Relaxed point defects in SbAsP2In4 (C2)

Each is one defect in a periodic cell, named by the atoms that it adds and removes. Nearby atoms may have rearranged, and its site needn't be the most stable one. Unless it was free, the lattice is the bulk crystal's, which may come from another functional.

One interstitial Sb atom (As6In24P12Sb7, charge -2, atomic moments summing to 0.5 μB), loosely relaxed in r2SCAN+rVV10:
49
Lattice="6.7979 -9.1422 0.0028 -6.7979 -9.1422 -0.0028 5.4664 0 -10.8819" pbc="T T T"
In 5.52 -10.436 -10.755
In 5.539 -4.35 -10.813
P 3.423 -15.082 -10.165
P 3.425 -9.104 -10.196
P 3.443 -3.075 -10.157
In 1.567 -4.733 -9.645
In 1.471 -10.583 -9.502
In 8.434 -7.601 -9.405
Sb -0.85 -9.073 -9.329
Sb 6.249 -12.265 -8.8
Sb 6.198 -6.063 -8.713
In 3.959 -13.694 -8.081
In 4.021 -7.763 -8.107
In 4.163 -1.719 -8.097
As 1.935 -6.232 -7.505
As 2.068 -12.017 -7.36
As 9.139 -9.096 -7.357
In -0.413 -7.521 -7.084
In 7.16 -10.665 -6.715
In 0.038 -13.509 -6.578
P 5.105 -9.285 -6.365
P 4.689 -15.1 -6.079
P 4.6 -3.226 -6.086
P -0.025 -9.747 -5.95
In 2.694 -4.785 -5.391
In 2.751 -16.604 -5.335
In 3.261 -10.693 -5.329
P 0.749 -15.148 -4.754
Sb 1.787 -8.441 -4.818
In 5.294 -7.305 -4.704
P 0.856 -3.077 -4.737
In -1.608 -10.606 -4.28
In -1.137 -4.552 -4.19
As -3.508 -9.095 -3.351
As 3.617 -12.29 -3.304
As 3.522 -5.955 -3.162
In 1.51 -13.772 -2.78
In 1.333 -1.588 -2.686
Sb 5.93 -9.016 -2.45
In 1.697 -7.679 -2.225
Sb -0.565 -12.004 -2.082
Sb -0.588 -6.129 -1.963
In -2.82 -7.669 -1.272
In -2.77 -13.509 -1.186
In 4.09 -10.719 -1.214
P 2.065 -15.216 -0.769
P 2.05 -2.893 -0.599
In -0.17 -16.397 -0.434
P 2.231 -9.211 -0.329

One interstitial As atom (As7In24P12Sb6, charge +1), relaxed in r2SCAN+rVV10:
49
Lattice="6.7979 -9.1422 0.0028 -6.7979 -9.1422 -0.0028 5.4664 0 -10.8819" pbc="T T T"
In 5.468 -4.378 -10.874
In 5.553 -10.368 -10.716
P 3.575 -15.107 -10.283
P 3.355 -9.204 -10.201
P 3.382 -3.077 -10.207
In 8.385 -7.431 -9.884
In 1.512 -4.737 -9.775
In 1.434 -10.774 -9.612
Sb -0.772 -9.275 -8.792
Sb 6.149 -6.115 -8.832
Sb 6.2 -12.331 -8.743
In 3.847 -7.644 -8.262
In 3.972 -13.923 -8.059
In 3.777 -1.792 -8.009
As 9.042 -8.748 -7.727
As 2.077 -12.214 -7.483
As 2.003 -6.015 -7.495
In 6.721 -9.568 -6.97
In 0.03 -13.639 -6.668
As 7.877 -11.804 -6.714
In 0.042 -7.59 -6.73
P 4.785 -15.305 -6.102
P 4.525 -8.899 -6.126
P 4.775 -3.122 -6.028
In 2.755 -10.664 -5.461
In 2.75 -16.664 -5.437
In 2.97 -4.824 -5.311
P 0.744 -15.218 -4.782
P 0.782 -9.139 -4.832
P 0.826 -3.568 -4.62
In -1.251 -10.58 -4.252
In 5.363 -13.805 -4.166
In 5.552 -7.547 -4.181
As -3.41 -9.248 -3.551
As 3.42 -12.218 -3.435
As 3.542 -6.223 -3.228
In 1.492 -1.809 -2.857
In 1.469 -7.8 -2.78
In 1.472 -13.869 -2.746
Sb 6.197 -9.266 -2.126
Sb -0.538 -12.076 -1.993
Sb -0.679 -6.201 -2.003
In -2.825 -7.856 -1.377
In -2.71 -13.647 -1.309
In 4.004 -10.767 -1.297
P 2.099 -15.381 -0.782
P 2.131 -9.135 -0.708
P 2.078 -3.088 -0.716
In 0.037 -16.669 -0.022

One interstitial As atom (As7In24P12Sb6, charge +3), relaxed in r2SCAN+rVV10:
49
Lattice="6.7979 -9.1422 0.0028 -6.7979 -9.1422 -0.0028 5.4664 0 -10.8819" pbc="T T T"
In 5.467 -10.365 -10.879
In 5.468 -4.392 -10.88
P 3.506 -15.183 -10.231
P 3.363 -9.135 -10.184
P 3.423 -3.05 -10.198
In 1.512 -10.78 -9.607
In 8.26 -7.713 -9.581
In 1.627 -4.668 -9.505
Sb 6.172 -12.163 -8.75
Sb 6.169 -6.073 -8.794
Sb -0.603 -9.213 -8.705
In 4.054 -7.775 -8.147
In 4.029 -1.722 -8.115
In 3.955 -13.866 -7.985
As 8.941 -9.145 -7.478
As 2.057 -12.173 -7.442
As 2.145 -6.111 -7.418
In 0.025 -13.607 -6.622
In 0.06 -7.49 -6.625
In 6.869 -10.404 -6.49
P 4.764 -15.273 -6.063
P 4.722 -9.125 -6.107
P 4.755 -3.056 -6.067
In 2.735 -16.712 -5.44
In 2.735 -10.603 -5.441
In 2.735 -4.481 -5.439
P 0.705 -15.274 -4.818
P 0.749 -9.124 -4.774
P 0.715 -3.054 -4.812
In -1.397 -10.405 -4.391
In 5.445 -13.605 -4.261
In 5.408 -7.49 -4.255
As 3.325 -6.111 -3.46
As 3.412 -12.174 -3.439
As -3.471 -9.146 -3.404
In 1.513 -13.866 -2.897
In 1.439 -1.721 -2.764
In 1.414 -7.775 -2.733
Sb 6.069 -9.214 -2.174
Sb -0.704 -12.162 -2.129
Sb -0.699 -6.069 -2.087
In 3.843 -4.666 -1.373
In 3.955 -10.783 -1.272
In -2.786 -7.714 -1.303
P 2.105 -9.137 -0.696
P 2.045 -3.049 -0.681
P 1.964 -15.182 -0.65
In 0.002 -16.866 0
As 0.005 -13.762 0

One interstitial As atom (As7In24P12Sb6, charge -1), loosely relaxed in r2SCAN+rVV10:
49
Lattice="6.7979 -9.1422 0.0028 -6.7979 -9.1422 -0.0028 5.4664 0 -10.8819" pbc="T T T"
P 3.522 -9.407 -10.473
P 3.503 -2.902 -10.33
P 3.442 -15.272 -10.123
In 1.659 -4.528 -9.892
In 1.497 -10.707 -9.613
In 8.342 -7.746 -9.601
Sb 6.218 -6.068 -8.93
Sb 6.268 -12.266 -8.797
Sb -0.569 -9.009 -8.727
As 1.846 -6.754 -8.725
In 4.17 -7.884 -8.543
In 4.102 -1.6 -8.199
In 4.043 -13.829 -8.126
As 2.066 -12.178 -7.497
As 8.87 -9.204 -7.487
In -0.039 -13.593 -6.738
In 6.75 -10.53 -6.649
P 4.694 -9.064 -6.277
In -0.124 -7.562 -6.288
As 2.275 -6.599 -6.348
P 4.68 -3.055 -6.165
P 4.648 -15.189 -6.061
In 2.676 -16.727 -5.517
In 2.705 -10.528 -5.53
In 2.609 -4.315 -5.313
P 0.654 -15.266 -4.962
P 0.612 -2.902 -4.708
P 0.621 -9.341 -4.607
In 5.324 -7.438 -4.376
In 5.415 -13.578 -4.23
In -1.442 -10.739 -4.187
As 3.358 -12.128 -3.513
As -3.42 -9.151 -3.508
As 3.353 -6.031 -3.319
In 1.475 -13.922 -2.995
In 1.465 -7.791 -2.75
In 1.414 -1.553 -2.707
Sb -0.68 -12.418 -2.127
Sb 6.105 -8.972 -2.142
Sb -0.683 -6.109 -2.124
In 4.022 -10.661 -1.418
In -2.808 -7.751 -1.35
In 3.944 -4.706 -1.156
P 2.11 -15.208 -0.924
P 2.096 -9.173 -0.698
P 2.083 -3.005 -0.709
In 0.143 -10.702 -0.13
In 0.02 -4.345 -0.104
In 0.092 -16.475 -0.006

One interstitial As atom (As7In24P12Sb6, charge -3), loosely relaxed in r2SCAN+rVV10:
49
Lattice="6.7979 -9.1422 0.0028 -6.7979 -9.1422 -0.0028 5.4664 0 -10.8819" pbc="T T T"
P 3.778 -9.635 -10.544
P 3.407 -3.075 -10.197
P 3.399 -15.208 -10.093
In 1.597 -10.639 -9.657
In 8.284 -7.699 -9.6
As 1.789 -7.415 -9.553
In 1.822 -4.87 -9.296
Sb 6.07 -6.132 -8.899
Sb -0.662 -9.083 -8.797
Sb 6.368 -12.451 -8.661
In 4.065 -8.079 -8.486
In 4.03 -1.667 -8.142
In 3.987 -13.808 -8.048
As 1.988 -12.168 -7.489
As 8.849 -9.187 -7.482
As 2.509 -5.983 -6.889
In 6.638 -4.42 -6.756
In 0.259 -7.35 -6.668
In 6.774 -10.577 -6.619
P 4.684 -9.156 -6.233
P 4.791 -15.24 -6.099
P 4.684 -2.927 -6
In 2.749 -16.71 -5.526
In 2.683 -10.576 -5.488
P 0.61 -15.335 -5.105
In 2.66 -4.276 -5.049
P 0.721 -9.073 -4.767
P 0.602 -2.88 -4.606
In 5.312 -7.501 -4.367
In 5.403 -13.606 -4.223
In -1.391 -10.389 -4.207
As 3.301 -12.193 -3.51
As -3.472 -8.993 -3.392
In 1.293 -13.942 -3.154
As 3.39 -6.067 -3.217
In 1.447 -7.787 -2.682
In 1.412 -1.495 -2.644
Sb -0.7 -12.257 -2.28
Sb 6.033 -9.014 -2.067
Sb -0.737 -6.122 -2.088
In 3.988 -10.808 -1.333
In -2.985 -7.551 -1.165
In -2.793 -13.737 -1.15
P 1.903 -14.839 -0.961
P 2.105 -9.238 -0.665
P 2.054 -3 -0.678
In -0.001 -4.365 -0.075
In 0.093 -16.364 -0.045
In 0.336 -10.997 -0.044

One interstitial As atom (As7In24P12Sb6, charge +2, atomic moments summing to 0.5 μB), loosely relaxed in r2SCAN+rVV10:
49
Lattice="6.7979 -9.1422 0.0028 -6.7979 -9.1422 -0.0028 5.4664 0 -10.8819" pbc="T T T"
In 5.453 -10.425 -10.874
In 5.463 -4.375 -10.853
In 5.492 -16.925 -10.833
P 3.456 -15.243 -10.176
P 3.378 -9.131 -10.165
P 3.409 -3.041 -10.194
In 1.527 -10.765 -9.567
In 8.247 -7.754 -9.568
In 1.56 -4.635 -9.519
Sb 6.153 -12.17 -8.783
Sb 6.171 -6.083 -8.787
Sb -0.597 -9.224 -8.634
In 4.035 -7.762 -8.113
In 3.985 -1.698 -8.117
In 4.007 -13.847 -8.032
As 2.087 -12.177 -7.422
As 8.91 -9.132 -7.433
As 2.133 -6.076 -7.419
In 0.031 -13.596 -6.632
In 6.821 -10.516 -6.614
In 0.055 -7.432 -6.597
P 4.759 -9.105 -6.082
P 4.741 -3.062 -6.106
P 4.756 -15.229 -6.05
In 2.751 -10.557 -5.452
In 2.737 -16.684 -5.433
In 2.73 -4.478 -5.413
P 0.714 -15.239 -4.799
P 0.755 -9.095 -4.775
P 0.726 -3.031 -4.795
In -1.379 -10.424 -4.437
In 5.464 -13.582 -4.237
In 5.433 -7.474 -4.234
As 3.425 -12.135 -3.44
As -3.436 -9.148 -3.427
As 3.342 -6.103 -3.431
In 1.536 -13.831 -2.881
In 1.468 -1.708 -2.766
In 1.421 -7.767 -2.715
Sb -0.728 -12.088 -2.178
Sb 6.095 -9.209 -2.159
Sb -0.691 -6.06 -2.067
In 3.958 -10.759 -1.263
In -2.763 -7.746 -1.309
In 3.832 -4.65 -1.337
P 2.078 -9.151 -0.683
P 2.039 -3.02 -0.652
P 2.045 -15.229 -0.643
As -0.107 -14.06 -0.358

One interstitial P atom (As6In24P13Sb6, charge +1), relaxed in r2SCAN+rVV10:
49
Lattice="6.7979 -9.1422 0.0028 -6.7979 -9.1422 -0.0028 5.4664 0 -10.8819" pbc="T T T"
In 5.507 -16.67 -10.879
In 5.467 -4.365 -10.87
In 5.571 -10.388 -10.685
P 3.571 -15.102 -10.286
P 3.37 -9.205 -10.197
P 3.374 -3.074 -10.197
In 8.389 -7.438 -9.87
In 1.532 -4.761 -9.77
In 1.421 -10.759 -9.641
Sb -0.805 -9.305 -8.786
Sb 6.15 -6.111 -8.836
Sb 6.23 -12.364 -8.705
In 3.871 -7.667 -8.239
In 3.952 -13.923 -8.055
In 3.7 -1.826 -7.964
As 9.06 -8.734 -7.698
As 2.065 -12.202 -7.499
As 2.015 -6.04 -7.493
In 6.769 -9.614 -6.959
P 7.831 -11.832 -6.754
In 0.024 -13.631 -6.671
In 0.036 -7.607 -6.743
P 4.792 -15.302 -6.106
P 4.565 -8.945 -6.124
P 4.768 -3.125 -6.008
In 2.749 -10.67 -5.461
In 2.76 -16.643 -5.409
In 2.941 -4.804 -5.322
P 0.738 -15.208 -4.78
P 0.784 -9.139 -4.826
P 0.808 -3.483 -4.746
In 5.386 -13.779 -4.194
In -1.243 -10.585 -4.233
In 5.537 -7.539 -4.191
As -3.391 -9.234 -3.537
As 3.425 -12.222 -3.436
As 3.523 -6.212 -3.245
In 1.479 -1.779 -2.896
In 1.469 -7.801 -2.771
In 1.478 -13.874 -2.739
Sb 6.19 -9.243 -2.122
Sb -0.531 -12.087 -1.97
Sb -0.667 -6.173 -2.02
In -2.801 -7.841 -1.366
In -2.721 -13.649 -1.317
In 4.01 -10.766 -1.299
P 2.101 -15.389 -0.777
P 2.065 -3.075 -0.754
P 2.134 -9.139 -0.698

One interstitial P atom (As6In24P13Sb6, charge +3), loosely relaxed in r2SCAN+rVV10:
49
Lattice="6.7979 -9.1422 0.0028 -6.7979 -9.1422 -0.0028 5.4664 0 -10.8819" pbc="T T T"
In 5.662 -16.255 -10.862
In 5.431 -10.453 -10.874
In 5.554 -4.367 -10.866
P 10.836 -9.721 -10.388
P 3.561 -2.769 -10.293
P 3.452 -15.226 -10.198
P 3.377 -9.156 -10.147
In 1.534 -10.833 -9.656
In 8.437 -7.812 -9.7
In 1.476 -4.496 -9.539
Sb -0.668 -9.234 -8.87
Sb 6.243 -6.169 -8.851
Sb 6.106 -12.124 -8.769
In 3.979 -13.829 -8.12
In 4.066 -7.745 -8.13
In 3.94 -1.749 -7.708
As 2.016 -12.213 -7.476
As 2.099 -6.082 -7.515
As 8.844 -9.124 -7.413
In -0.035 -7.408 -6.659
In 0.064 -13.768 -6.63
In 6.795 -10.551 -6.588
P 4.696 -15.218 -6.119
P 4.741 -9.129 -6.064
P 4.808 -3.226 -5.942
In 2.669 -10.536 -5.564
In 2.755 -16.722 -5.384
In 2.67 -4.561 -5.41
P 0.665 -9.106 -4.876
P 0.722 -3.033 -4.77
P 0.717 -15.335 -4.704
In 5.504 -13.649 -4.275
In -1.321 -10.584 -4.209
In 5.353 -7.47 -4.25
As 3.331 -12.293 -3.704
As -3.389 -9.168 -3.407
As 3.326 -6.117 -3.396
In 1.441 -13.868 -2.769
In 1.369 -7.752 -2.809
In 1.522 -1.727 -2.743
Sb -0.647 -12.195 -2.056
Sb -0.702 -6.055 -2.056
Sb 6.171 -9.188 -1.932
In 3.677 -10.855 -1.64
In -2.751 -7.754 -1.275
In 4.027 -4.683 -1.312
P 2.012 -9.161 -0.781
P 2.303 -15.11 -0.707
P 2.139 -3.105 -0.721

One interstitial P atom (As6In24P13Sb6, charge -1), loosely relaxed in r2SCAN+rVV10:
49
Lattice="6.7979 -9.1422 0.0028 -6.7979 -9.1422 -0.0028 5.4664 0 -10.8819" pbc="T T T"
In 5.528 -10.412 -10.784
P 3.248 -3.068 -10.443
P 3.381 -15.241 -10.27
P 3.403 -9.131 -10.197
In 1.461 -4.723 -9.72
In 1.48 -10.734 -9.647
In 8.163 -7.554 -9.629
Sb -0.828 -9.345 -8.868
Sb 6.242 -12.179 -8.769
Sb 6.109 -5.892 -8.689
In 3.67 -1.691 -8.327
In 4.104 -13.88 -8.234
In 3.977 -7.66 -8.165
As 2.272 -12.12 -7.554
As 1.793 -6.31 -7.636
As 8.767 -9.053 -7.497
P 4.149 -3.761 -7.082
In -0.181 -7.707 -6.742
In 6.771 -10.51 -6.601
In 0.442 -13.596 -6.474
P 4.713 -15.258 -6.152
P 4.732 -9.041 -6.151
In 2.269 -4.596 -5.695
In 2.748 -10.515 -5.522
In 2.832 -16.834 -5.416
P 5.273 -3.558 -5.236
P 0.8 -9.027 -4.797
P 0.88 -15.403 -4.735
P 0.55 -3.006 -4.741
In 5.425 -7.401 -4.312
In 5.329 -13.635 -4.249
In -1.106 -10.533 -4.131
As 3.357 -5.935 -3.583
As 3.256 -12.196 -3.547
As -3.302 -9.266 -3.436
In 1.53 -7.633 -2.774
In 1.454 -1.663 -2.765
In 1.424 -13.931 -2.746
Sb 6.061 -9.134 -2.188
Sb -0.703 -6.085 -2.089
Sb -0.569 -12.172 -1.921
In 3.871 -10.724 -1.466
In 3.996 -4.6 -1.372
In -2.814 -7.75 -1.328
P 2.03 -15.364 -0.733
P 2.067 -9.071 -0.723
P 2.058 -3.056 -0.718
In -0.062 -16.659 -0.028
In -0.053 -4.325 -0.007

One interstitial P atom (As6In24P13Sb6, charge -3), loosely relaxed in r2SCAN+rVV10:
49
Lattice="6.7979 -9.1422 0.0028 -6.7979 -9.1422 -0.0028 5.4664 0 -10.8819" pbc="T T T"
P 3.77 -9.611 -10.513
P 3.395 -3.087 -10.186
P 3.39 -15.221 -10.096
In 1.622 -10.669 -9.657
In 8.275 -7.711 -9.586
P 1.805 -7.391 -9.569
In 1.788 -4.915 -9.346
Sb 6.061 -6.135 -8.898
Sb -0.573 -9.033 -8.829
Sb 6.363 -12.457 -8.675
In 3.991 -8.018 -8.469
In 4.087 -1.629 -8.174
In 3.988 -13.819 -8.052
As 1.99 -12.182 -7.481
As 8.866 -9.195 -7.474
As 2.481 -5.964 -6.918
In 6.637 -4.43 -6.751
In 0.256 -7.341 -6.652
In 6.776 -10.583 -6.631
P 4.682 -9.148 -6.246
P 4.785 -15.245 -6.094
P 4.696 -2.911 -6.016
In 2.742 -16.714 -5.508
In 2.691 -10.572 -5.491
P 0.608 -15.334 -5.085
In 2.681 -4.268 -5.07
P 0.722 -9.075 -4.764
P 0.607 -2.889 -4.613
In 5.315 -7.519 -4.359
In 5.405 -13.615 -4.218
In -1.393 -10.389 -4.204
As 3.305 -12.191 -3.512
As -3.464 -8.987 -3.368
As 3.387 -6.069 -3.238
In 1.289 -13.92 -3.146
In 1.442 -7.782 -2.681
In 1.418 -1.501 -2.65
Sb -0.713 -12.252 -2.264
Sb 6.031 -9.032 -2.063
Sb -0.747 -6.131 -2.076
In 3.985 -10.822 -1.322
In 3.993 -4.614 -1.154
In -2.982 -7.567 -1.104
P 1.908 -14.858 -0.969
P 2.106 -9.238 -0.665
P 2.054 -3.008 -0.679
In 0.087 -16.359 -0.064
In -0.007 -4.363 -0.073
In 0.32 -10.975 -0.041

One interstitial P atom (As6In24P13Sb6, charge +2, atomic moments summing to 0.5 μB), relaxed in r2SCAN+rVV10:
49
Lattice="6.7979 -9.1422 0.0028 -6.7979 -9.1422 -0.0028 5.4664 0 -10.8819" pbc="T T T"
In 5.419 -10.45 -10.85
In 5.557 -4.399 -10.847
P 10.932 -9.818 -10.431
P 3.568 -2.838 -10.255
P 3.447 -15.221 -10.206
P 3.368 -9.133 -10.155
In 8.511 -7.88 -9.697
In 1.528 -10.81 -9.645
In 1.504 -4.479 -9.565
Sb 6.287 -6.21 -8.859
Sb 6.104 -12.141 -8.764
Sb -0.642 -9.201 -8.841
In 3.968 -13.834 -8.121
In 4.057 -7.717 -8.137
In 3.983 -1.746 -7.744
As 2.014 -12.203 -7.475
As 2.094 -6.056 -7.511
As 8.857 -9.15 -7.387
In 0.044 -13.751 -6.657
In -0.019 -7.422 -6.664
In 6.778 -10.547 -6.592
P 4.705 -15.222 -6.119
P 4.725 -9.111 -6.083
P 4.8 -3.215 -5.934
In 2.667 -10.528 -5.557
In 2.742 -16.707 -5.391
In 2.663 -4.551 -5.404
P 0.67 -9.1 -4.85
P 0.708 -3.028 -4.767
P 0.709 -15.304 -4.729
In 5.48 -13.638 -4.273
In -1.32 -10.582 -4.202
In 5.365 -7.475 -4.246
As 3.315 -12.276 -3.681
As -3.393 -9.16 -3.414
As 3.324 -6.115 -3.397
In 1.427 -13.863 -2.771
In 1.377 -7.755 -2.785
In 1.502 -1.706 -2.746
Sb -0.703 -6.056 -2.063
Sb -0.657 -12.187 -2.04
Sb 6.153 -9.166 -2.004
In 3.716 -10.846 -1.612
In -2.779 -7.73 -1.283
In 4 -4.669 -1.307
P 2.01 -9.184 -0.767
P 2.256 -15.111 -0.704
P 2.116 -3.084 -0.713
In 0.169 -16.312 0

In in place of one Sb atom (As6In25P12Sb5, charge +2, atomic moments summing to 1.1 μB), relaxed in r2SCAN+rVV10:
48
Lattice="6.7979 -9.1422 0.0028 -6.7979 -9.1422 -0.0028 5.4664 0 -10.8819" pbc="T T T"
P 3.359 -15.246 -10.193
P 3.395 -9.172 -10.184
P 3.406 -3.072 -10.233
In 1.57 -10.859 -9.672
In 8.275 -7.749 -9.654
In 1.503 -4.648 -9.601
In -0.677 -9.246 -8.919
Sb 6.136 -12.204 -8.837
Sb 6.143 -6.141 -8.835
In 3.963 -13.815 -8.157
In 4.02 -7.799 -8.105
In 3.922 -1.752 -8.109
As 8.856 -9.156 -7.487
As 2.078 -6.119 -7.488
As 2.013 -12.189 -7.437
In -0.013 -13.677 -6.657
In 6.8 -10.604 -6.657
In -0.033 -7.409 -6.673
P 4.688 -15.217 -6.139
P 4.772 -9.155 -6.061
P 4.742 -3.09 -6.104
In 2.712 -16.719 -5.466
In 2.727 -10.578 -5.466
In 2.707 -4.512 -5.444
P 0.658 -9.149 -4.913
P 0.726 -15.258 -4.776
P 0.707 -3.057 -4.792
In -1.363 -10.589 -4.268
In 5.451 -13.625 -4.25
In 5.485 -7.537 -4.194
As 3.397 -12.183 -3.471
As -3.407 -9.157 -3.46
As 3.394 -6.135 -3.468
In 1.468 -13.835 -2.796
In 1.432 -7.77 -2.845
In 1.483 -1.684 -2.779
Sb -0.683 -12.208 -2.1
Sb -0.701 -6.132 -2.11
Sb 6.161 -9.186 -1.957
In 3.947 -10.768 -1.305
In -2.822 -7.749 -1.299
In 3.973 -4.684 -1.34
P 2.051 -9.16 -0.771
P 2.125 -15.222 -0.717
P 2.055 -3.118 -0.738
In 0.009 -16.378 -0.054
In 0.004 -10.475 -0.032
In -0.012 -4.417 -0.024

In in place of one Sb atom (As6In25P12Sb5, charge +4), relaxed in r2SCAN+rVV10:
48
Lattice="6.7979 -9.1422 0.0028 -6.7979 -9.1422 -0.0028 5.4664 0 -10.8819" pbc="T T T"
In 5.453 -4.498 -10.867
P 3.387 -9.121 -10.17
P 3.447 -3.016 -10.204
In 5.683 -0.978 -10.158
P 3.335 -15.227 -10.144
In 8.268 -7.757 -9.657
In 1.84 -10.991 -9.599
In 1.462 -4.608 -9.558
Sb 6.145 -12.131 -8.798
Sb 6.169 -6.15 -8.784
In 4.028 -13.804 -8.128
In 4.044 -7.803 -8.084
In 3.737 -1.851 -7.935
As 8.87 -9.091 -7.46
As 2.119 -6.103 -7.49
As 2.057 -12.209 -7.342
In 0.018 -13.694 -6.629
In 6.829 -10.567 -6.602
In 0.087 -7.305 -6.442
P 4.719 -15.227 -6.14
P 4.782 -9.137 -6.051
P 4.794 -3.089 -6.057
In 2.738 -16.692 -5.421
In 2.764 -10.549 -5.407
In 2.728 -4.504 -5.425
P 0.69 -9.152 -4.85
P 0.724 -3.054 -4.774
P 0.752 -15.24 -4.736
In 5.457 -13.615 -4.256
In 5.432 -7.425 -4.279
In -1.35 -10.571 -4.225
As 3.408 -12.189 -3.455
As -3.387 -9.134 -3.442
As 3.362 -6.097 -3.417
In 1.479 -13.811 -2.761
In 1.424 -7.764 -2.799
In 1.519 -1.666 -2.808
Sb -0.691 -12.196 -2.073
Sb -0.709 -6.112 -2.109
Sb 6.123 -9.159 -2.044
In 3.889 -10.769 -1.311
In -2.818 -7.735 -1.303
In 3.959 -4.652 -1.296
P 2.16 -15.196 -0.683
P 2.039 -9.149 -0.744
P 2.003 -3.03 -0.662
In -0.086 -16.181 -0.312
In -0.011 -10.459 -0.023

In in place of one Sb atom (As6In25P12Sb5, charge -2), relaxed in r2SCAN+rVV10:
48
Lattice="6.7979 -9.1422 0.0028 -6.7979 -9.1422 -0.0028 5.4664 0 -10.8819" pbc="T T T"
In 5.484 -16.583 -10.796
P 3.367 -15.226 -10.238
P 3.398 -9.197 -10.238
P 3.358 -3.107 -10.207
In 1.392 -10.717 -9.626
In 8.32 -7.712 -9.56
In 1.485 -4.727 -9.646
Sb 6.143 -12.239 -8.834
In -0.655 -9.154 -8.828
Sb 6.134 -6.111 -8.836
In 3.955 -7.754 -8.195
In 4.092 -1.644 -8.197
In 3.984 -13.891 -8.132
As 2.066 -12.212 -7.493
As 2.037 -6.104 -7.451
As 8.868 -9.192 -7.441
In 0 -13.624 -6.663
In 6.78 -10.584 -6.673
In -0.028 -7.633 -6.699
P 4.705 -9.149 -6.179
P 4.755 -15.241 -6.1
P 4.731 -3.059 -6.121
In 2.732 -16.693 -5.473
In 2.692 -10.6 -5.489
In 2.728 -4.503 -5.475
P 0.704 -15.252 -4.807
P 0.705 -3.048 -4.802
P 0.729 -9.136 -4.728
In 5.441 -13.628 -4.257
In -1.336 -10.589 -4.277
In 5.437 -7.572 -4.298
As 3.397 -12.163 -3.467
As -3.41 -9.161 -3.469
As 3.388 -6.125 -3.479
In 1.471 -13.844 -2.806
In 1.431 -1.662 -2.776
In 1.487 -7.789 -2.716
Sb -0.687 -12.208 -2.094
Sb 6.113 -9.114 -2.091
Sb -0.685 -6.128 -2.096
In 4.007 -10.771 -1.295
In -2.847 -7.733 -1.308
In 3.946 -4.681 -1.336
P 2.049 -15.256 -0.771
P 2.117 -9.169 -0.658
P 2.074 -3.077 -0.748
In 0.023 -10.475 -0.014
In -0.008 -4.367 -0.036

In in place of one Sb atom (As6In25P12Sb5, charge +1, atomic moments summing to 0.5 μB), relaxed in r2SCAN+rVV10:
48
Lattice="6.7979 -9.1422 0.0028 -6.7979 -9.1422 -0.0028 5.4664 0 -10.8819" pbc="T T T"
P 3.369 -15.268 -10.192
P 3.486 -9.176 -10.216
P 3.402 -3.053 -10.193
In 1.544 -10.709 -9.678
In 8.267 -7.75 -9.638
In 1.516 -4.657 -9.602
In -0.665 -9.284 -8.924
Sb 6.137 -12.223 -8.832
Sb 6.143 -6.121 -8.831
In 3.955 -13.828 -8.153
In 4.027 -7.799 -8.121
In 3.951 -1.605 -8.111
As 2.022 -12.173 -7.483
As 8.769 -9.163 -7.457
As 2.062 -6.147 -7.491
In -0.013 -13.635 -6.665
In -0.059 -7.451 -6.69
In 6.75 -10.612 -6.642
P 4.68 -15.234 -6.134
P 4.733 -9.154 -6.055
P 4.709 -3.08 -6.136
In 2.687 -16.723 -5.471
In 2.7 -10.602 -5.477
In 2.706 -4.522 -5.462
P 0.643 -9.164 -4.902
P 0.71 -15.245 -4.784
P 0.701 -3.068 -4.79
In -1.383 -10.615 -4.28
In 5.449 -13.645 -4.245
In 5.476 -7.539 -4.197
As 3.396 -12.194 -3.47
As -3.407 -9.16 -3.461
As 3.388 -6.134 -3.469
In 1.465 -13.847 -2.79
In 1.433 -7.775 -2.842
In 1.499 -1.707 -2.769
Sb -0.684 -12.217 -2.101
Sb -0.685 -6.118 -2.089
Sb 6.177 -9.194 -1.971
In 3.979 -10.788 -1.299
In -2.802 -7.753 -1.297
In 3.97 -4.693 -1.328
P 2.093 -9.164 -0.778
P 2.129 -15.239 -0.721
P 2.093 -3.102 -0.713
In 0.026 -16.416 -0.031
In 0.059 -10.49 -0.045
In -0.001 -4.37 -0.007

In in place of one Sb atom (As6In25P12Sb5, charge +3, atomic moments summing to 0.5 μB), relaxed in r2SCAN+rVV10:
48
Lattice="6.7979 -9.1422 0.0028 -6.7979 -9.1422 -0.0028 5.4664 0 -10.8819" pbc="T T T"
P 3.311 -15.244 -10.155
P 3.455 -9.15 -10.175
P 3.413 -3.058 -10.194
In 1.679 -10.837 -9.648
In -0.925 -9.551 -9.599
In 8.244 -7.788 -9.649
In 1.491 -4.638 -9.565
Sb 6.144 -12.177 -8.814
Sb 6.161 -6.131 -8.816
In 3.972 -13.778 -8.155
In 4.074 -7.814 -8.075
In 3.822 -1.722 -8.038
As 2.087 -6.17 -7.507
As 2.01 -12.163 -7.414
As 8.8 -9.126 -7.443
In 0 -13.678 -6.642
In 6.792 -10.62 -6.6
In 0.029 -7.384 -6.503
P 4.688 -15.243 -6.179
P 4.751 -3.082 -6.119
P 4.784 -9.151 -6.016
In 2.719 -4.53 -5.471
In 2.713 -16.711 -5.438
In 2.741 -10.567 -5.443
P 0.661 -9.181 -4.855
P 0.723 -3.088 -4.772
P 0.738 -15.243 -4.75
In 5.461 -13.664 -4.268
In -1.378 -10.622 -4.241
In 5.476 -7.495 -4.184
As 3.441 -12.18 -3.477
As -3.399 -9.159 -3.449
As 3.383 -6.12 -3.449
In 1.51 -13.802 -2.801
In 1.432 -7.765 -2.82
In 1.511 -1.702 -2.784
Sb -0.686 -12.234 -2.084
Sb -0.699 -6.123 -2.098
Sb 6.18 -9.193 -1.912
In 3.939 -10.796 -1.289
In -2.796 -7.771 -1.298
In 3.935 -4.666 -1.314
P 2.065 -9.171 -0.773
P 2.184 -15.197 -0.717
P 2.035 -3.078 -0.69
In -0.074 -16.111 -0.307
In 0.025 -10.492 -0.044
In -0.021 -4.431 -0.003
